Relaxed structures: amorphous Ta46Hf44Zr10 oxide

A learned potential made each cell by melting and quenching, and DFT then relaxed it at 0 K.

A cell of the glass, with its volume free (Hf14O69Ta14Zr3), relaxed in r2SCAN+rVV10:
100
Lattice="10.8458 0 0 0 10.8458 0 0 0 10.8458" pbc="T T T"
Ta 4.459 8.374 0.06
O 10.671 2.744 0.189
O 3.318 6.746 0.193
Hf 2.043 2.819 0.262
Ta 5.52 2.911 0.306
Hf 10.155 0.678 0.404
O 8.286 10.064 0.366
O 1.458 0.734 0.467
O 5.795 7.292 0.75
O 9.035 4.583 0.818
Hf 7.087 5.662 0.76
Ta 1.585 7.288 0.901
O 6.232 1.366 0.99
O 4.323 9.687 1.41
O 3.607 3.321 1.676
O 8.892 1.759 1.762
O 6.29 3.979 1.831
O 1.814 5.748 2.04
O 10.507 10.479 2.023
Hf 7.504 0.309 2.053
Hf 10.084 3.423 2.235
O 1.212 3.196 2.276
O 1.274 8.378 2.356
O 7.487 6.027 2.76
O 6.948 9.225 2.854
Ta 2.784 4.462 3.008
O 10.144 5.239 3.062
O 4.364 5.412 3.104
Hf 4.913 9.768 3.282
O 6.039 0.748 3.423
Zr 0.134 9.445 3.572
O 9.439 8.091 3.661
Hf 6.117 4.66 3.753
O 8.706 10.814 3.8
O 4.257 8.049 3.882
Ta 8.994 6.23 4.083
O 9.643 2.709 4.229
O 3.689 0.089 4.455
O 5.141 3.097 4.575
Ta 7.759 9.161 4.643
O 1.716 6.539 4.729
O 0.482 0.453 4.915
O 1.746 9.121 4.91
O 2.636 4.137 4.98
O 7.925 4.743 5.041
Ta 9.386 1.153 5.189
O 7.572 7.377 5.237
O 6.177 9.862 5.275
Zr 5.386 1.193 5.363
O 5.44 5.563 5.453
Hf 3.241 7.7 5.46
O 10.13 5.998 5.613
O 7.535 1.41 5.823
Ta 2.193 10.807 5.842
O 9.254 9.737 5.873
Ta 1.222 5.487 6.205
Hf 4.307 4.162 6.355
O 3.271 1.413 6.508
O 0.309 3.848 6.49
O 5.02 7.795 6.531
Zr 9.212 4.32 6.69
O 3.386 9.435 6.684
O 3.013 5.913 6.942
Hf 6.579 6.508 6.922
O 5.522 2.583 6.985
O 9.716 1.27 7.086
O 5.58 0.175 7.464
O 1.205 10.392 7.546
O 8.432 5.976 7.641
O 0.634 6.561 7.715
Hf 9.991 10.189 7.722
Ta 4.969 9.168 7.894
Hf 7.32 1.468 8.002
O 8.132 3.3 8.039
O 5.34 5.382 7.992
O 6.785 8.247 8.028
O 3.56 3.715 8.225
Hf 4.113 1.699 8.454
O 8.067 10.458 8.483
O 9.409 8.449 8.621
O 10.109 4.526 8.941
Hf 9.984 6.556 9.012
O 4.168 7.669 8.998
O 3.683 10.442 9.03
O 2.021 1.629 9.087
Ta 3.75 5.45 9.28
O 5.956 1.998 9.381
Ta 1.839 10.654 9.646
Ta 7.774 8.916 9.719
O 10.732 10.391 9.667
O 8.754 1.593 9.809
O 5.855 9.403 9.892
Ta 8.981 3.453 9.998
O 2.231 4.581 10.127
O 7.144 3.981 10.33
O 8.112 7.057 10.314
O 3.874 2.135 10.501
O 4.958 4.869 10.545
O 2.264 8.938 10.67
O 0.084 6.934 10.755

A cell of the glass, with its volume free (Hf13O67Ta14Zr3), relaxed in r2SCAN+rVV10:
97
Lattice="10.6716 0 0 0 10.6716 0 0 0 10.6716" pbc="T T T"
O 9.016 0.409 0.105
O 4.35 8.826 0.104
Ta 2.368 9.765 0.093
Hf 6.309 4.535 0.358
Hf 9.858 5.577 0.411
O 7.059 8.927 0.44
O 9.478 7.863 0.546
O 5.571 6.492 0.584
Hf 2.769 4.012 0.734
O 5.552 0.639 1.029
Hf 8.569 2.185 1.047
O 7.912 5.643 1.135
O 2.881 6.095 1.225
O 9.89 3.647 1.333
O 0.896 9.811 1.414
O 3.086 2.218 1.606
O 6.882 2.983 1.748
O 4.689 4.281 1.725
Ta 4.939 2.351 1.8
Hf 7.209 7.417 1.88
O 3.276 10.211 1.893
O 0.168 6.319 2.05
Hf 10.521 8.301 2.293
O 9.657 1.408 2.596
O 1.617 4.183 2.568
O 5.562 8.21 2.814
Hf 5.165 10.183 2.814
O 8.601 8.501 2.903
O 7.163 10.629 2.935
Ta 2.053 6.075 3.107
O 1.749 8.031 3.229
Hf 0.034 3.02 3.298
O 5.124 1.542 3.549
Hf 1.927 10.197 3.457
O 3.806 6.026 3.726
O 1.477 1.5 3.84
O 7.041 6.309 3.768
O 10.56 9.788 3.768
O 9.034 4.123 3.919
Ta 8.765 10.556 3.854
O 5.988 3.874 4.25
O 3.822 10.049 4.317
Zr 5.228 7.167 4.598
O 8.677 1.527 4.829
O 1.212 5.841 4.783
Ta 7.626 4.808 4.868
O 3.446 2.608 5.261
Ta 5.347 2.478 5.371
O 0.226 2.913 5.397
O 8.308 9.778 5.509
O 5.78 8.909 5.595
O 1.768 10.34 5.626
O 3.546 7.677 5.681
Ta 1.846 1.729 5.836
O 5.835 0.788 6.038
O 7.258 3.273 6.205
O 8.663 5.712 6.23
O 5.845 5.844 6.154
Zr 1.774 6.917 6.366
Hf 3.83 9.638 6.372
Ta 9.379 2.094 6.526
O 10.668 8.004 6.515
Ta 6.985 9.84 6.91
O 0.162 0.95 7.026
O 3.151 0.852 7.2
O 3.029 5.407 7.184
O 1.833 3.068 7.336
O 7.736 8.01 7.282
O 8.035 0.97 7.371
O 4.945 3.306 7.368
Ta 9.274 6.961 7.537
O 2.358 8.678 7.556
Hf 0.694 9.733 7.619
Ta 4.932 5.45 7.727
O 0.558 5.791 7.716
O 9.137 3.315 7.885
O 5.191 9.648 7.91
Zr 7.086 2.836 8.297
Ta 1.761 4.523 8.517
O 4.706 7.065 8.653
O 9.828 8.807 8.681
Hf 3.852 1.988 8.785
O 5.866 1.33 8.937
O 6.29 4.836 8.933
O 7.42 9.842 8.893
O 9.114 6.169 9.228
O 1.156 10.392 9.455
O 3.407 5.167 9.575
O 2.296 2.912 9.725
O 3.649 0.32 9.86
Hf 5.625 10.189 9.904
O 7.829 3.244 10.135
Ta 8.752 9.366 10.174
O 0.91 4.893 10.262
O 2.126 7.947 10.295
O 4.819 3.058 10.41
Ta 3.875 6.99 10.457

A cell of the glass, with its volume free (Hf13O67Ta14Zr3), relaxed in r2SCAN+rVV10:
97
Lattice="10.752 0 0 0 10.752 0 0 0 10.752" pbc="T T T"
O 1.259 6.669 0.002
Hf 8.72 9.928 0.007
O 8.939 3.027 0.247
O 8.26 7.6 0.293
O 3.462 0.025 0.409
O 3.418 3.163 0.383
O 3.819 6.062 0.41
Hf 1.512 0.324 0.536
Ta 2.66 7.662 0.746
O 10.193 0.426 0.824
Ta 4.739 4.359 0.759
O 1.348 9.128 1.034
O 6.299 3.277 1.066
O 7.714 0.794 1.247
Ta 10.536 2.964 1.16
O 4.667 8.571 1.449
O 6.256 6.094 1.493
Hf 6.791 8.179 1.695
O 1.302 1.814 1.915
O 8.562 9.31 1.981
O 10.729 4.515 2.14
O 2.592 7.563 2.688
Hf 9.016 0.283 2.833
O 9.361 2.305 2.831
O 4.463 4.622 2.774
O 10.445 7.227 2.841
O 8.232 4.77 3.265
Ta 6.349 5.515 3.274
O 6.182 9.509 3.281
O 2.595 10.091 3.307
O 7.542 7.187 3.412
Zr 0.96 8.687 3.396
O 3.833 1.78 3.547
Hf 4.219 8.902 3.461
O 0.113 10.515 3.509
Ta 10.086 5.592 3.631
O 5.025 6.948 3.845
O 6.248 3.575 3.909
Hf 1.851 1.129 4.004
O 7.606 1.011 4.195
Ta 8.039 2.981 4.32
Ta 4.036 3.412 4.334
O 2.097 3.199 4.598
O 0.927 5.414 4.691
O 9.734 3.832 4.895
O 8.345 9.254 4.941
O 3.295 8.113 5.24
O 4.717 10.269 5.221
Ta 6.613 10.254 5.185
O 0.358 1.632 5.335
O 9.35 6.362 5.266
O 3.428 5.412 5.409
O 6.601 5.846 5.352
Ta 7.858 7.444 5.391
O 0.66 8.176 5.446
Ta 4.778 6.679 5.844
O 2.432 0.395 5.88
Ta 0.609 3.55 5.912
O 4.802 3.029 5.952
O 6.105 8.318 5.996
O 7.615 2.879 6.157
Hf 1.741 6.59 6.214
O 7.065 0.337 6.766
Hf 3.414 9.6 6.778
O 0.698 5.017 7.146
O 9.877 10.735 7.247
Zr 0.971 0.942 7.307
O 1.913 2.776 7.275
O 8.519 7.71 7.259
Zr 10.434 8.79 7.341
O 10.169 2.614 7.377
O 5.203 5.48 7.355
O 3.591 7.376 7.385
Hf 8.485 1.561 7.63
Hf 5.683 3.525 7.708
O 1.555 9.712 7.704
O 0.829 7.231 7.969
O 4.554 10.094 8.322
O 4.303 2.472 8.503
O 7.255 2.815 8.775
O 2.658 5.072 8.889
Hf 4.393 6.387 9.098
O 6.351 7.075 9.094
Hf 2.594 3.024 9.224
Hf 0.617 5.551 9.238
O 9.309 5.685 9.208
Ta 8.22 7.18 9.219
O 9.51 8.793 9.238
O 8.374 0.707 9.482
O 1.504 1.198 9.45
O 5.333 4.605 9.685
O 3.647 8.25 9.913
O 5.687 1 10.218
Ta 4.867 10.043 10.188
O 0.717 3.723 10.332
Ta 7.223 2.049 10.677
O 6.644 9.422 10.712

A cell of the glass, with its volume free (Hf14O69Ta14Zr3), relaxed in r2SCAN+rVV10:
100
Lattice="10.8116 0 0 0 10.8116 0 0 0 10.8116" pbc="T T T"
O 3.434 1.971 0.175
O 9.583 0.72 0.395
Hf 2.224 3.436 0.432
O 2.951 7.518 0.542
O 6.227 8.196 0.712
O 4.289 10.071 0.753
O 6.55 5.618 0.854
Hf 4.953 1.112 1.014
O 0.393 7.788 1.015
Zr 10.556 9.774 0.986
O 8.562 6.903 1.149
O 6.473 2.906 1.181
O 3.756 4.626 1.171
O 1.299 5.372 1.256
O 6.922 0.092 1.438
Ta 10.217 5.973 1.476
O 9.382 4.205 1.735
Hf 10.389 2.171 1.804
Ta 3.07 6.168 1.871
O 0.613 0.423 2.201
Ta 6.525 6.99 2.288
O 1.453 3.02 2.369
O 8.553 1.718 2.637
O 4.705 6.889 2.703
O 9.521 9.654 2.777
O 4.37 1.411 2.865
Hf 7.683 3.492 3.028
O 7.126 8.608 3.104
Ta 7.748 10.427 3.099
O 10.287 6.478 3.378
O 5.82 4.117 3.46
O 7.578 5.929 3.456
O 2.2 6.214 3.547
O 1.056 8.926 4.051
Hf 0.013 10.785 4.167
O 10.686 2.165 4.292
Hf 1.816 3.066 4.351
O 9.052 4.29 4.376
O 6.336 10.765 4.364
Hf 4.311 0.353 4.469
O 8.844 0.186 4.669
O 2.241 1.04 4.72
Ta 1.061 7.208 4.707
O 3.562 3.852 4.785
O 7.164 2.51 4.862
Ta 8.835 6.212 4.951
Ta 5.39 3.516 5.145
O 0.863 4.767 5.486
O 4.782 1.716 5.714
O 7.535 7.431 5.68
O 10.257 7.275 5.769
Zr 10.012 3.407 5.95
O 2.413 7.437 6.023
Hf 7.583 0.911 6.143
O 3.572 10.079 6.07
O 0.222 10.659 6.129
O 6.051 4.808 6.336
O 1.409 2.706 6.549
O 8.913 5.192 6.599
Hf 2.005 0.722 6.868
O 9.149 1.943 6.943
O 8.606 9.644 6.884
O 6.167 10.324 6.928
O 5.159 7.699 7.089
Ta 7.088 8.572 7.183
O 3.468 5.14 7.274
Ta 3.313 8.578 7.259
O 6.497 1.938 7.55
Ta 1.753 4.445 7.589
O 1.736 9.572 7.676
Zr 5.218 5.654 7.936
Hf 10.448 9.945 7.945
O 3.495 1.493 8.019
O 10.475 3.914 8.108
O 0.981 6.1 8.089
Ta 5.178 0.76 8.164
Hf 9.71 5.951 8.349
O 8.01 7.243 8.266
O 0.627 0.93 8.429
O 10.423 7.968 8.592
O 4.304 9.748 8.68
O 8.989 0.302 8.828
O 2.885 7.642 8.986
Hf 9.986 2.138 9.146
O 6.855 9.134 9.217
O 2.194 3.936 9.29
O 5.57 4.116 9.262
O 5.643 6.892 9.558
O 8.139 5.449 9.733
O 5.93 0.846 9.908
O 8.2 2.767 9.873
Ta 1.071 7.582 9.889
O 0.833 9.469 10.054
O 10.556 6.065 10.261
Ta 7.495 7.364 10.26
Hf 4.472 8.574 10.338
Hf 7.784 10.72 10.349
Ta 6.925 4.017 10.512
O 0.28 2.764 10.794
O 8.783 9.006 10.761

A cell of the glass, with its volume free (Hf13O67Ta14Zr3), relaxed in r2SCAN+rVV10:
97
Lattice="10.8441 0 0 0 10.8441 0 0 0 10.8441" pbc="T T T"
Ta 6.181 3.522 0.189
Ta 7.377 9.38 0.217
O 3.363 10.337 0.308
Hf 0.691 5.411 0.608
O 7.656 4.651 0.687
O 4.524 7.796 0.735
Hf 9.086 2.947 0.898
O 4.912 2.224 1.013
O 2.336 6.514 0.955
O 6.084 10.475 1.042
O 7.259 7.599 1.054
O 9.04 9.762 1.065
Hf 10.668 0.253 1.32
O 5.017 4.794 1.313
Ta 2.599 8.345 1.264
O 0.968 9.388 1.317
Ta 4.388 0.394 1.671
Hf 3.358 3.583 1.723
Hf 8.741 6.314 1.681
O 10.663 7.043 1.744
O 9.876 4.599 2.046
O 10.489 2.091 2.147
Hf 5.566 6.67 2.091
O 2.781 1.589 2.217
O 1.531 4.272 2.203
O 7.785 2.516 2.541
O 3.689 9.466 2.534
O 7.224 5.997 3.077
O 1.804 7.88 3.126
Ta 10.781 8.533 3.114
O 10.525 10.356 3.234
O 8.989 7.74 3.4
O 4.732 0.583 3.52
O 4.123 6.075 3.455
O 5.913 8.156 3.516
Ta 0.198 3.81 3.584
O 3.76 3.456 3.855
Hf 2.923 1.631 4.325
Ta 7.617 2.653 4.383
O 0.688 5.388 4.425
Hf 4.587 9.411 4.415
O 6.253 4.003 4.481
O 1.109 2.466 4.611
O 9.418 3.593 4.575
Ta 7.481 7.379 4.629
Ta 4.59 4.935 4.887
Hf 1.95 6.958 4.987
O 6.535 1.261 5.052
O 0.289 8.354 5.073
O 2.954 10.646 5.208
O 8.935 1.27 5.291
O 3.541 8.068 5.278
O 7.582 9.066 5.444
O 5.874 6.361 5.563
O 8.37 6.254 5.841
O 2.999 5.374 5.927
O 5.301 10.104 6.242
Zr 7.54 0.095 6.314
O 3.556 1.968 6.262
O 7.842 3.427 6.444
Zr 9.726 2.662 6.649
O 5.116 4.145 6.804
Hf 7.039 5.133 6.845
Ta 3.762 0.089 7.009
O 1.513 7.218 6.998
Hf 0.233 8.885 7.109
O 9.525 10.158 7.083
O 10.34 4.43 7.529
O 1.923 10.106 7.475
O 5.342 1.241 7.837
O 8.379 1.441 7.812
Ta 4.357 2.819 7.953
Hf 2.429 5.721 7.958
O 9.924 7.511 8.017
O 0.049 1.742 8.142
O 2.551 3.681 8.138
O 7.91 5.481 8.57
O 4.119 6.412 8.584
O 4.017 9.818 8.636
Ta 9.787 5.832 8.735
O 2.95 1.28 8.758
Ta 9.546 0.336 8.875
O 0.205 9.878 9.179
O 5.341 3.699 9.369
O 0.98 5.74 9.371
Hf 1.327 2.673 9.543
Zr 4.53 8.083 9.528
O 8.04 10.225 9.467
Ta 2.14 10.346 9.514
O 6.423 8.395 9.648
O 2.373 8.45 10.039
O 10.632 3.652 10.487
O 1.31 0.908 10.636
O 9.651 1.183 10.633
O 9.632 6.113 10.62
O 7.416 2.225 10.716
O 2.491 3.723 10.798

A cell of the glass, with its volume free (Hf14O69Ta14Zr3), relaxed in r2SCAN+rVV10:
100
Lattice="10.8313 0 0 0 10.8313 0 0 0 10.8313" pbc="T T T"
O 2.01 5.104 0.144
O 10.722 3.89 0.227
O 7.816 3.985 0.308
O 0.416 7.379 0.43
O 4.066 7.426 0.438
O 2.22 9.845 0.46
O 8.97 6.39 0.596
O 5.498 4.824 0.748
O 5.755 2.304 0.807
Ta 3.795 5.496 0.929
Ta 7.18 5.723 0.885
Ta 1.013 0.419 1.18
O 4.559 0.161 1.53
Zr 9.019 2.77 1.529
Ta 4.591 9.179 1.463
O 2.37 1.731 1.635
O 10.303 10.183 1.584
Hf 1.363 3.639 1.823
O 3.377 3.831 1.832
O 10.803 2.01 1.9
Hf 10.533 6.554 2.065
O 6.192 8.764 2.293
Zr 4.437 2.029 2.404
O 9.652 4.454 2.684
O 1.403 5.625 2.722
O 4.148 6.198 2.693
O 7 6.162 2.701
O 3.392 8.753 2.81
O 9.219 7.878 2.889
O 0.774 8.047 3.147
O 8.077 2.152 3.204
O 5.436 3.474 3.417
Ta 10.329 9.512 3.399
O 1.121 10.807 3.353
Hf 2.603 7.168 3.745
O 8.422 10.117 3.654
O 1.204 3.373 3.831
Hf 7.408 8.15 3.789
O 5.449 0.783 4.041
O 3.254 1.881 4.223
Hf 5.432 5.118 4.374
Hf 9.18 3.457 4.536
Ta 1.302 1.488 4.623
O 10.297 1.695 4.65
Hf 7.352 0.769 4.661
O 3.347 5.359 4.858
O 5.861 7.181 4.872
O 7.466 4.407 5.074
O 10.379 9.618 5.315
Hf 1.529 4.695 5.392
O 8.48 7.109 5.351
O 3.486 8.094 5.437
O 6.767 9.496 5.36
O 1.228 6.752 5.465
Ta 4.273 1.082 5.721
O 10.23 4.809 5.776
O 8.308 2.149 5.881
O 2.225 0.555 6.05
O 1.352 2.876 6.213
Ta 5.317 8.48 6.186
O 6.034 1.613 6.302
O 5.248 4.432 6.375
O 4.506 10.176 6.468
Ta 9.178 6.18 6.739
Hf 7.006 3.4 6.898
Zr 2.444 7.302 7.001
O 3.726 2.342 7.126
Hf 10.241 9.601 7.251
O 2.213 5.251 7.442
O 4.562 6.999 7.449
O 1.286 8.869 7.454
O 0.074 0.619 7.635
O 7.865 5.263 7.58
O 9.343 7.808 7.817
Hf 1.796 1.774 7.861
Hf 4.027 4.245 7.994
O 6.287 8.557 7.996
O 8.544 10.574 8.2
O 8.113 2.653 8.518
O 0.051 3.001 8.545
O 2.706 0.165 8.746
O 5.73 3.427 8.798
O 10.634 5.907 8.814
Hf 9.621 1.432 9.014
O 2.477 3.315 9.115
O 3.006 8.075 9.059
Ta 7.059 9.792 9.265
Ta 4.939 7.404 9.406
O 10.77 9.31 9.444
Ta 1.857 9.542 9.427
O 6.352 0.688 9.505
Ta 0.847 4.451 9.512
O 4.176 5.605 9.588
Hf 9.797 7.57 9.942
Ta 6.743 2.455 10.112
O 6.573 6.741 10.19
O 0.491 0.956 10.277
O 8.241 8.911 10.346
O 5.379 9.178 10.278
O 8.526 1.538 10.787
